Relaxed structures: F-43m AlAs(110) on F-43m SiGe(110)

1 cell of AlAs(110) on 1 of SiGe(110), with [1-10] along [1-10]; the film is strained by −2.4% and −2.4% in the plane and +1.6% along its normal. The learned potential PET-MAD placed the film on the substrate, for up to three pairs of terminations. DFT then relaxed up to 6 Å on each side of the interface, with the rest of the substrate held and the rest of the film rigid, and the same atoms of each slab alone.

The strained slab of F-43m AlAs(110) alone (9 Al and 9 As atoms), relaxed in r2SCAN+rVV10:
18
Lattice="3.9106 0 0 0 5.5305 0 0 0 30.24" pbc="T T F"
As 1.943 3.199 6.725
Al 3.898 2.017 7.428
Al 1.944 4.333 8.909
As 3.899 0.233 9.042
As 1.944 3.034 11.018
Al 3.9 1.603 11.073
As 3.899 0.238 13.083
Al 1.943 4.352 13.083
Al 3.898 1.586 15.118
As 1.944 3.004 15.118
As 3.899 0.238 17.153
Al 1.943 4.352 17.153
Al 3.9 1.609 19.158
As 1.945 3.037 19.212
As 3.903 0.238 21.182
Al 1.949 4.341 21.323
Al 3.897 2.036 22.783
As 1.943 3.203 23.497
